Relaxed surfaces of PbSb4Ta2Hf6S24 (P-31m)

Miller indices refer to the conventional cell with roughly a = 12.9 Å, c = 7.0 Å. A slab's termination, or an adsorbate's site, needn't be the most stable one. Unless it was free, the lattice is the bulk crystal's, which may come from another functional.

A (0001) slab (24 Hf, 4 Pb, 96 S, 16 Sb and 8 Ta atoms), relaxed in r2SCAN with the first 50 atoms held:
148
Lattice="12.9223 0 0 0 22.3821 0 0 0 28.6384" pbc="T T F"
S 8.754 0 12.329
S 5.391 2.012 12.326
S 2.084 3.61 12.329
S 8.484 3.662 12.326
S 5.508 5.516 12.326
S 11.97 5.675 12.326
S 2.023 7.529 12.326
S 8.545 7.581 12.329
S 11.852 9.179 12.326
S 2.293 11.191 12.329
S 11.852 13.203 12.326
S 8.545 14.801 12.329
S 2.023 14.853 12.326
S 11.97 16.707 12.326
S 5.508 16.866 12.326
S 8.484 18.72 12.326
S 2.084 18.772 12.329
S 5.391 20.37 12.326
S 2.291 0 12.385
S 11.777 1.984 12.385
S 5.316 9.207 12.385
S 8.752 11.191 12.385
S 5.316 13.175 12.385
S 11.777 20.398 12.385
Pb 0 0 14.319
Pb 6.461 11.191 14.319
S 4.169 0 16.309
S 10.631 0 16.254
S 1.146 1.984 16.254
S 7.532 2.012 16.313
S 10.838 3.61 16.309
S 4.438 3.662 16.313
S 7.414 5.516 16.313
S 0.953 5.675 16.313
S 10.899 7.529 16.313
S 4.377 7.581 16.309
S 1.07 9.179 16.313
S 7.607 9.207 16.254
S 4.17 11.191 16.254
S 10.63 11.191 16.309
S 1.07 13.203 16.313
S 7.607 13.175 16.254
S 4.377 14.801 16.309
S 10.899 14.853 16.313
S 0.953 16.707 16.313
S 7.414 16.866 16.313
S 4.438 18.72 16.313
S 10.838 18.772 16.309
S 1.146 20.398 16.254
S 7.532 20.37 16.313
Pb 0.015 0 7.766
S 10.686 0 9.403
S 1.128 1.943 9.406
S 7.61 9.189 9.413
S 4.146 11.191 9.415
S 7.61 13.193 9.413
S 1.128 20.439 9.406
S 4.169 0 9.501
S 7.543 2.008 9.499
S 10.846 3.613 9.497
S 4.438 3.666 9.499
S 7.412 5.524 9.499
S 0.958 5.674 9.499
S 10.892 7.536 9.505
S 4.364 7.576 9.493
S 1.066 9.184 9.5
S 10.641 11.191 9.488
S 1.066 13.198 9.5
S 4.364 14.806 9.493
S 10.892 14.846 9.505
S 0.958 16.708 9.499
S 7.412 16.858 9.499
S 4.438 18.716 9.499
S 10.846 18.769 9.497
S 7.543 20.374 9.499
Sb 6.456 11.191 10.645
Sb 6.485 0 10.915
Hf 3.325 1.903 10.931
Hf 9.615 1.931 10.91
Ta 6.455 3.786 10.914
Hf 12.913 3.827 10.923
Sb 3.219 5.629 10.907
Sb 9.701 5.644 10.922
Ta 0.014 7.511 10.917
Hf 6.461 7.455 10.905
Hf 3.22 9.332 10.918
Hf 9.693 9.322 10.9
Sb 12.906 11.191 10.921
Hf 3.22 13.05 10.918
Hf 9.693 13.06 10.9
Ta 0.014 14.871 10.917
Hf 6.461 14.927 10.905
Sb 9.701 16.738 10.922
Sb 3.219 16.754 10.907
Ta 6.455 18.596 10.914
Hf 12.913 18.555 10.923
Hf 3.325 20.479 10.931
Hf 9.615 20.452 10.91
Sb 12.92 0 11.02
Sb 6.463 11.191 17.618
Sb 6.477 0 17.717
Hf 3.241 1.859 17.72
Hf 9.69 1.869 17.739
Hf 0 3.736 17.733
Ta 6.447 3.68 17.722
Sb 9.682 5.547 17.716
Sb 3.242 5.563 17.731
Ta 0.006 7.405 17.724
Hf 6.471 7.364 17.715
Hf 3.136 9.288 17.707
Hf 9.768 9.261 17.729
Sb 12.898 11.191 17.724
Hf 3.136 13.094 17.707
Hf 9.768 13.122 17.729
Ta 0.006 14.977 17.724
Hf 6.471 15.018 17.715
Sb 3.242 16.82 17.731
Sb 9.682 16.835 17.716
Hf 0 18.646 17.733
Ta 6.447 18.702 17.722
Hf 3.241 20.523 17.72
Hf 9.69 20.513 17.739
Sb 0.005 0 17.993
S 5.395 2.007 19.138
S 2.097 3.615 19.146
S 8.492 3.655 19.133
S 5.503 5.517 19.139
S 11.972 5.667 19.14
S 2.023 7.525 19.14
S 8.538 7.578 19.141
S 11.841 9.183 19.139
S 2.292 11.191 19.137
S 11.841 13.199 19.139
S 8.538 14.805 19.141
S 2.023 14.857 19.14
S 11.972 16.715 19.14
S 5.503 16.865 19.139
S 8.492 18.727 19.133
S 2.097 18.767 19.146
S 5.395 20.375 19.138
S 2.315 0 19.224
S 8.742 0 19.151
S 11.774 2.002 19.225
S 5.333 9.248 19.232
S 8.697 11.191 19.236
S 5.333 13.134 19.232
S 11.774 20.381 19.225
Pb 6.446 11.191 20.872

A (2-1-11) slab (18 Hf, 3 Pb, 72 S, 12 Sb and 6 Ta atoms), relaxed in r2SCAN with the first 37 atoms held:
111
Lattice="14.6112 0 0 -2.5317 14.3902 0 0 0 27.3405" pbc="T T F"
S 9.183 2.359 12.19
S 0.732 9.453 12.19
S 6.447 4.55 12.276
S 3.364 7.138 12.276
S 12.404 11.691 12.29
S 9.365 14.242 12.29
Sb 0 0 12.473
Hf 11.706 2.439 12.473
Ta 8.897 4.797 12.473
Sb 6.04 7.195 12.473
Ta 3.183 9.593 12.473
Hf 0.373 11.952 12.473
S 2.715 0.148 12.656
S -0.325 2.699 12.656
S 8.715 7.253 12.67
S 5.633 9.84 12.67
S 11.347 4.938 12.755
S 2.897 12.031 12.755
S 3.507 4.178 14.485
S 9.574 11.405 14.522
S 6.207 1.779 14.674
S 0.677 6.421 14.674
S 12.261 8.91 14.72
S 6.651 13.62 14.72
Pb 1.591 1.896 14.818
Sb 8.897 1.896 14.818
Hf 6.088 4.302 14.778
Hf 3.183 6.741 14.778
Sb 0.325 9.091 14.818
S 8.611 4.562 14.915
S 3.001 9.271 14.915
Hf 12.079 11.441 14.857
Hf 9.174 13.879 14.857
S 11.587 2.012 14.962
S -0.026 11.76 14.962
S 5.688 6.777 15.113
S 11.755 14.003 15.15
S 12.544 6.037 7.619
Sb 8.816 10.502 7.62
S 3.772 13.401 7.619
S 9.606 7.78 7.736
S 5.998 10.808 7.736
S 3.695 0.947 7.797
S 0.292 3.803 7.797
S 11.422 10.766 7.827
S 8.624 13.115 7.827
Sb 3.13 3.728 8.091
S 5.721 3.6 8.289
S 2.554 6.258 8.289
Hf 11.984 8.388 8.399
Hf 6.184 13.256 8.399
S 8.389 1.344 8.508
S -0.13 8.495 8.508
Ta 6.034 1.315 8.561
Ta 0.25 6.17 8.561
S 0.444 0.529 9.739
S 6.434 7.665 9.81
Pb 10.515 12.526 9.824
S 12.164 2.674 9.975
S 9.085 5.092 10.031
S 3.441 9.83 10.031
S 0.526 12.444 9.975
Hf 2.953 0.581 10.114
Hf 0.061 3.009 10.114
Hf 8.927 7.625 10.11
Hf 5.962 10.114 10.11
S 8.618 10.267 10.145
Sb 11.747 5.295 10.159
Sb 3.179 12.486 10.159
S 2.634 3.138 10.475
S 11.427 8.025 10.692
S 5.924 12.645 10.692
S 5.504 0.821 10.753
S -0.145 5.563 10.753
S 9.65 8.298 16.582
S 6.5 10.942 16.582
S 3.528 0.965 16.728
S 0.339 3.642 16.728
S 12.297 6.073 17.025
S 3.851 13.163 17.025
Sb 9.193 10.951 17.056
Hf 6.076 1.269 17.222
Sb 3.176 3.783 17.202
Hf 0.197 6.204 17.222
Ta 12.062 8.633 17.23
Ta 6.412 13.376 17.23
S 5.82 3.963 17.383
S 2.895 6.418 17.383
S 11.874 11.067 17.357
S 8.842 13.612 17.357
S 8.577 1.384 17.481
S -0.123 8.688 17.481
S 6.546 7.798 18.371
Hf 9.045 7.862 18.898
Hf 6.176 10.271 18.898
S 0.55 0.656 19.109
Hf 2.996 0.67 19.078
Hf 0.141 3.067 19.078
Pb 4.968 5.918 19.278
S 12.329 3.019 19.439
S 0.837 12.665 19.439
Sb 11.904 5.437 19.497
S 9.336 5.545 19.458
S 11.462 8.412 19.474
S 3.843 10.155 19.458
Sb 3.292 12.666 19.497
S 6.299 12.746 19.474
S 5.445 1.152 19.579
S 0.191 5.563 19.579
S 2.67 3.181 19.736
S 8.466 10.085 19.878

A (0001) slab (12 Hf, 2 Pb, 48 S, 8 Sb and 4 Ta atoms), relaxed in r2SCAN with the first 25 atoms held:
74
Lattice="12.9223 0 0 -6.4612 11.1911 0 0 0 26.7038" pbc="T T F"
Pb 0 0 12.385
S 10.631 0 14.319
S 1.146 1.984 14.319
S -5.316 9.207 14.319
S 4.169 0 14.375
S 7.532 2.012 14.378
S -2.084 3.61 14.375
S 4.438 3.662 14.378
S 7.414 5.516 14.378
S 0.953 5.675 14.378
S -2.023 7.529 14.378
S 4.377 7.581 14.375
S 1.07 9.179 14.378
Sb 0 0 15.794
Sb 6.461 0 15.794
Hf 3.285 1.896 15.794
Hf 9.638 1.896 15.794
Ta 6.461 3.73 15.794
Hf 0 3.793 15.794
Sb -3.231 5.596 15.794
Sb 3.231 5.596 15.794
Hf 6.461 7.398 15.794
Ta 0 7.461 15.794
Hf -3.176 9.295 15.794
Hf 3.176 9.295 15.794
S 10.581 0 7.874
S 1.171 2.028 7.874
S -5.29 9.163 7.874
S 4.201 0 8.022
S 7.5 1.993 8.037
S -2.1 3.638 8.022
S 4.437 3.699 8.037
S 7.446 5.499 8.037
S 0.985 5.692 8.037
S -2.024 7.492 8.037
S 4.361 7.553 8.022
S 1.039 9.198 8.037
Sb 0 0 8.955
Hf 3.254 1.91 9.404
Hf 9.641 1.863 9.404
Hf 0.027 3.773 9.404
Hf 6.489 7.418 9.404
Hf -3.207 9.281 9.404
Hf 3.18 9.328 9.404
Sb 6.431 0 9.462
Ta 6.461 3.73 9.459
Sb -3.216 5.57 9.462
Sb 3.246 5.621 9.462
Ta 0 7.461 9.459
S 2.317 0 10.83
S -1.159 2.007 10.83
S 5.302 9.184 10.83
S 8.772 0 10.877
S 5.362 2.032 10.865
S 2.075 3.594 10.877
S 8.481 3.627 10.865
S 5.54 5.531 10.865
S -0.921 5.66 10.865
S -4.386 7.597 10.877
S 2.02 7.564 10.865
S -1.099 9.159 10.865
S 8.759 0 17.231
S 5.386 2.01 17.216
S 2.082 3.605 17.231
S 8.488 3.66 17.216
S 5.509 5.521 17.216
S -0.952 5.67 17.216
S 2.027 7.531 17.216
S -4.38 7.586 17.231
S -1.075 9.181 17.216
S 2.279 0 17.369
S -1.139 1.974 17.369
S 5.322 9.218 17.369
Pb 0 0 18.981

A (10-10) slab (6 Hf, 1 Pb, 24 S, 4 Sb and 2 Ta atoms), relaxed in r2SCAN with the first 19 atoms held:
37
Lattice="6.8192 0 0 0 12.9223 0 0 0 26.3493" pbc="T T F"
S 1.475 1.146 11.19
S 5.403 5.391 11.162
S 1.416 7.532 11.162
S 5.344 11.777 11.19
Hf 0 3.285 11.278
Hf 0 9.638 11.278
Sb 0 0 13.175
Pb 3.41 0 13.175
S 5.344 2.291 13.175
S 1.419 4.169 13.175
Sb 0 6.461 13.175
S 5.4 8.754 13.175
S 1.475 10.631 13.175
Hf 0 3.285 15.071
Hf 0 9.638 15.071
S 1.475 1.146 15.159
S 5.403 5.391 15.187
S 1.416 7.532 15.187
S 5.344 11.777 15.159
S 6.43 6.132 7.422
S 1.204 0.932 7.517
Sb 0.055 3.095 7.814
S 5.367 2.067 9.539
S 1.441 4.288 9.528
S 1.353 10.815 9.532
Hf 0.216 12.887 9.503
Ta 6.616 6.636 9.567
S 5.333 8.525 9.609
S 5.333 8.525 16.74
S 5.367 2.067 16.811
S 1.441 4.288 16.821
Ta 6.616 6.636 16.782
S 1.353 10.815 16.817
Hf 0.216 12.887 16.847
Sb 0.055 3.095 18.535
S 1.204 0.932 18.832
S 6.43 6.132 18.927

A (11-20) slab (12 Hf, 2 Pb, 48 S, 8 Sb and 4 Ta atoms), relaxed in r2SCAN with the first 25 atoms held:
74
Lattice="6.8192 0 0 0 22.3821 0 0 0 27.0447" pbc="T T F"
Sb 0 0 11.938
Pb 3.41 0 11.938
Hf 0 3.793 11.938
Ta 0 7.461 11.938
Sb 0 11.191 11.938
Ta 0 14.921 11.938
Hf 0 18.589 11.938
S 5.403 5.675 12.891
S 5.403 16.707 12.891
S 5.403 9.179 13.008
S 5.403 13.203 13.008
S 5.344 1.984 13.084
S 5.344 20.398 13.084
S 1.419 3.61 14.022
S 1.416 7.529 13.961
S 1.416 14.853 13.961
S 1.419 18.772 14.022
S 1.475 0 14.229
S 1.419 11.191 14.231
Hf 0 9.295 15.114
Hf 0 13.087 15.114
Hf 0 1.896 15.223
Sb 0 5.596 15.169
Sb 0 16.787 15.169
Hf 0 20.486 15.223
S 1.264 3.691 7.521
S 1.264 18.691 7.521
S 1.069 0 7.57
S 1.389 7.55 7.566
S 1.389 14.832 7.566
S 1.955 11.191 8.014
Sb 0.164 5.648 8.564
Sb 0.164 16.734 8.564
Hf 0.275 1.926 8.851
Hf 0.275 20.456 8.851
Hf 0.643 9.389 8.974
Hf 0.643 12.994 8.974
S 5.721 11.191 9.514
S 5.417 0 9.734
S 5.449 3.448 9.927
S 5.449 18.935 9.927
S 5.617 7.814 9.984
S 5.617 14.568 9.984
S 1.63 2.021 10.887
S 1.378 5.655 10.869
S 1.378 16.727 10.869
S 1.63 20.361 10.887
S 1.688 9.175 11.16
S 1.688 13.208 11.16
S 5.016 3.633 16.049
S 5.054 7.552 15.984
S 5.054 14.83 15.984
S 5.016 18.749 16.049
S 5.347 0 16.206
S 5.375 11.191 16.252
S 1.048 2.282 17.43
S 1.097 8.929 17.382
S 1.097 13.453 17.382
S 1.048 20.101 17.43
S 0.902 5.532 17.796
S 0.902 16.85 17.796
Pb 3.064 11.191 17.89
Ta 6 3.751 18.128
Hf 6.022 7.374 18.144
Hf 6.022 15.008 18.144
Ta 6 18.631 18.128
Sb 6.449 0 18.452
Sb 6.416 11.191 18.601
S 4.796 5.506 19.197
S 4.796 16.876 19.197
S 4.898 9.346 19.345
S 4.898 13.036 19.345
S 5.141 2.021 19.415
S 5.141 20.361 19.415

A (11-21) slab (18 Hf, 3 Pb, 72 S, 12 Sb and 6 Ta atoms), relaxed in r2SCAN with the first 49 atoms held:
111
Lattice="14.6112 0 0 -2.5317 14.3902 0 0 0 30.4221" pbc="T T F"
S 13.43 4.208 12.232
S 10.4 6.694 12.19
S 4.79 11.403 12.19
S 1.817 13.956 12.232
S 1.702 2.027 12.344
S 7.716 9.192 12.384
S 10.025 3.363 13.361
S 7.393 5.678 13.447
S 4.311 8.265 13.447
S 1.575 10.456 13.361
S 12.91 1.059 13.542
S -1.194 12.898 13.542
Sb 11.754 5.299 14.041
Hf 8.897 7.649 14.001
Hf 5.992 10.088 14.001
Sb 3.183 12.495 14.041
Pb 10.488 12.495 14.041
Hf 2.905 0.511 14.08
Hf 0 2.95 14.08
S 10.598 9.54 14.54
S 7.559 12.091 14.54
S 4.586 2.333 14.635
S 1.504 4.921 14.635
S 7.322 0.142 14.72
S -1.128 7.236 14.72
S 1.181 1.407 15.698
S 7.195 8.572 15.737
S 10.078 6.391 15.849
S 4.548 11.033 15.849
S 13.108 3.905 15.891
S 1.575 13.586 15.891
Ta 5.714 1.005 16.386
Sb 2.857 3.404 16.386
Ta 0 5.802 16.386
Hf 11.802 8.16 16.386
Sb 8.897 10.599 16.386
Hf 5.992 13.037 16.386
S 10.248 0.417 16.922
S 7.218 2.902 16.88
S 1.608 7.612 16.88
S -1.365 10.165 16.922
S 10.598 12.626 17.034
S 4.533 5.401 17.074
S 4.211 1.887 18.137
S 1.128 4.474 18.137
S 13.004 6.665 18.051
S 4.311 13.962 18.051
S 10.235 9.106 18.232
S 7.195 11.658 18.232
S 10.394 0.742 7.608
S 7.385 3.218 7.623
S 1.89 7.831 7.623
S -1.07 10.366 7.608
S 5.314 6.33 7.656
S 10.704 12.751 7.719
Hf 6.312 4.689 9.133
Hf 3.525 7.029 9.133
Sb 8.856 1.811 9.193
Sb 0.249 9.036 9.193
Hf 12.338 11.733 9.22
Hf 9.418 14.185 9.22
S 13.414 1.652 9.833
Pb 2.262 2.695 9.822
S -0.697 13.498 9.833
S 10.37 3.736 9.958
S 8.006 6.303 9.968
S 4.821 8.977 9.968
S 1.883 10.861 9.958
S 3.94 4.693 10.275
S 10.442 12.44 10.977
S 10.424 0.328 11.138
S -1.483 10.323 11.138
S 7.08 3.263 11.171
S 1.987 7.539 11.171
Sb 12.067 14.375 11.567
Hf 11.667 2.369 11.726
Ta 8.814 4.726 11.668
Sb 6.143 7.318 11.743
Ta 3.127 9.499 11.668
Hf 0.312 11.901 11.726
Sb 8.563 1.548 18.667
Hf 5.72 3.917 18.719
Hf 2.867 6.312 18.719
Pb 6.925 8.25 18.708
Sb 0.041 8.702 18.667
Hf 11.794 11.103 18.734
Hf 8.891 13.54 18.734
S 7.598 5.535 19.173
S 4.135 8.442 19.173
S 12.698 1.18 19.401
S -1.038 12.711 19.401
S 10.299 3.407 19.615
S 1.571 10.734 19.615
S 4.203 5.007 20.515
S 10.178 12.125 20.485
S 6.767 2.44 20.551
S 1.23 7.087 20.551
S 12.782 9.562 20.605
S 7.202 14.246 20.605
Ta 11.09 1.619 21.219
Hf 8.398 4.082 21.177
Hf 2.565 8.978 21.177
Ta -0.328 11.203 21.219
Sb 11.734 13.979 21.155
Sb 5.74 6.838 21.428
S 12.615 0.796 22.752
S 9.809 2.849 22.788
S 7.242 5.538 22.823
S 4.199 8.092 22.823
S 1.107 10.155 22.788
S -1.402 12.562 22.752

A (11-21) slab (30 Hf, 5 Pb, 120 S, 20 Sb and 10 Ta atoms), relaxed in r2SCAN with the first 49 atoms held:
185
Lattice="14.6112 0 0 -2.5317 14.3902 0 0 0 39.8025" pbc="T T F"
S 10.248 0.417 16.922
S 7.218 2.902 16.88
S 1.608 7.612 16.88
S -1.365 10.165 16.922
S 10.598 12.626 17.034
S 4.533 5.401 17.074
S 4.211 1.887 18.137
S 1.128 4.474 18.137
S 13.004 6.665 18.051
S 4.311 13.962 18.051
S 10.235 9.106 18.232
S 7.195 11.658 18.232
Sb 8.571 1.508 18.731
Hf 5.714 3.858 18.692
Hf 2.809 6.296 18.692
Sb 0 8.703 18.731
Pb 7.306 8.703 18.731
Hf 11.802 11.11 18.77
Hf 8.897 13.548 18.77
S 7.416 5.748 19.23
S 4.376 8.3 19.23
S 12.932 1.129 19.325
S -1.128 12.932 19.325
S 10.3 3.444 19.41
S 1.608 10.741 19.41
S 4.013 4.78 20.427
S 10.078 12.006 20.388
S 6.895 2.599 20.539
S 1.365 7.241 20.539
S 9.925 0.114 20.581
S -1.608 9.795 20.581
Ta 11.429 2.011 21.076
Hf 8.619 4.369 21.076
Sb 5.714 6.807 21.076
Hf 2.809 9.246 21.076
Ta 0 11.604 21.076
Sb 11.754 14.003 21.076
S 13.036 3.82 21.571
S 10.063 6.374 21.613
S 4.533 11.016 21.613
S 1.504 13.501 21.571
S 7.416 8.835 21.725
S 1.351 1.609 21.764
S 9.821 2.874 22.742
S 1.128 10.17 22.742
S 12.557 0.683 22.827
S -1.504 12.485 22.827
S 7.052 5.315 22.922
S 4.013 7.867 22.922
S 10.282 0.695 7.685
S -1.097 10.247 7.685
S 7.227 3.076 7.777
S 5.234 6.235 7.799
S 1.777 7.65 7.777
S 10.691 12.736 7.762
Hf 12.338 11.702 9.244
Hf 9.387 14.179 9.244
Sb 8.745 1.691 9.313
Hf 6.198 4.583 9.283
Hf 3.44 6.898 9.283
Sb 0.15 8.905 9.313
S 13.313 1.699 9.823
S -0.634 13.406 9.823
Pb 2.207 2.629 9.854
S 10.194 3.649 10.081
S 1.827 10.672 10.081
S 7.892 6.161 10.158
S 4.701 8.84 10.158
S 3.856 4.594 10.421
S 10.51 12.521 11.008
S 10.407 0.213 11.2
S -1.593 10.286 11.2
S 6.915 3.13 11.353
S 1.885 7.352 11.353
Sb 0.069 0.083 11.546
Hf 11.574 2.296 11.755
Hf 0.255 11.797 11.755
Ta 8.622 4.575 11.879
Sb 6.012 7.162 11.936
Ta 3.012 9.284 11.879
S 13.301 4.144 12.264
S 10.3 6.536 12.308
S 4.652 11.277 12.308
S 1.777 13.818 12.264
S 1.815 2.162 12.428
S 7.561 9.008 12.412
S 13.002 1.012 13.512
S 9.94 3.21 13.451
S 1.439 10.346 13.451
S -1.256 12.981 13.512
S 7.304 5.614 13.687
S 4.264 8.166 13.687
Pb 10.528 12.541 13.907
Hf 2.953 0.487 14.124
Hf -0.032 2.993 14.124
Sb 11.662 5.23 14.076
Hf 8.908 7.543 14.146
Hf 5.886 10.081 14.146
Sb 3.13 12.392 14.076
S 10.554 9.473 14.53
S 7.501 12.036 14.53
S 4.618 2.327 14.629
S 1.491 4.951 14.629
S 7.271 0.064 14.702
S -1.196 7.172 14.702
S 1.191 1.418 15.675
S 7.193 8.569 15.803
S 13.148 3.862 15.96
S 10.059 6.341 15.971
S 4.502 11.005 15.971
S 1.525 13.618 15.96
Ta 5.712 1 16.384
Sb 2.858 3.405 16.392
Ta -0.005 5.799 16.384
Hf 11.798 8.162 16.389
Sb 8.921 10.627 16.379
Hf 5.994 13.034 16.389
Hf 2.545 0.066 23.378
Hf -0.376 2.518 23.378
Pb 4.062 4.839 23.372
Sb 11.439 4.928 23.416
Hf 8.625 7.323 23.45
Hf 5.718 9.764 23.45
Sb 2.871 12.119 23.416
S 4.229 1.95 23.874
S 1.188 4.503 23.874
S 10.33 9.145 23.911
S 7.217 11.758 23.911
S 13.053 6.957 24.026
S 4.59 14.061 24.026
S 6.96 8.291 25.113
S 0.846 1.008 25.155
S 12.821 3.477 25.235
S 1.203 13.229 25.235
S 9.842 6.054 25.276
S 4.257 10.742 25.276
Sb 8.628 10.278 25.642
Hf 5.457 0.623 25.704
Hf -0.332 5.482 25.704
Ta 11.462 7.856 25.702
Ta 5.751 12.65 25.702
Sb 2.504 2.983 25.848
S 9.916 0.108 26.051
S 6.927 2.652 26.119
S 1.411 7.282 26.119
S -1.612 9.784 26.051
S 10.384 12.371 26.246
S 4.306 5.13 26.333
S 12.625 6.483 27.355
S 10.038 8.884 27.439
S 7.01 11.425 27.439
S 4.197 13.557 27.355
S 3.947 1.633 27.597
S 0.925 4.17 27.597
Sb 8.405 1.24 27.866
Sb -0.235 8.492 27.866
Hf 11.573 10.904 27.887
Hf 8.734 13.287 27.887
Hf 5.551 3.652 27.977
Hf 2.635 6.1 27.977
Pb 0.675 0.804 28.134
S 12.501 1.027 28.385
S -1.155 12.49 28.385
S 7.338 5.253 28.586
S 3.902 8.137 28.586
S 9.932 3.271 28.794
S 1.5 10.348 28.794
S 3.946 4.701 29.74
S 12.603 9.401 29.744
S 10.025 11.943 29.695
S 7.075 14.041 29.744
S 6.558 2.12 29.847
S 0.952 6.826 29.847
Hf 10.929 1.536 30.379
Ta 8.059 3.772 30.419
Sb 5.507 6.561 30.353
Ta 2.319 8.59 30.419
Hf -0.381 11.03 30.379
Sb 11.531 13.736 30.692
S 7.002 5.164 31.941
S 3.873 7.791 31.941
S 9.511 2.758 31.99
S 1.068 9.845 31.99
S 12.522 0.609 32.06
S -1.57 12.438 32.06
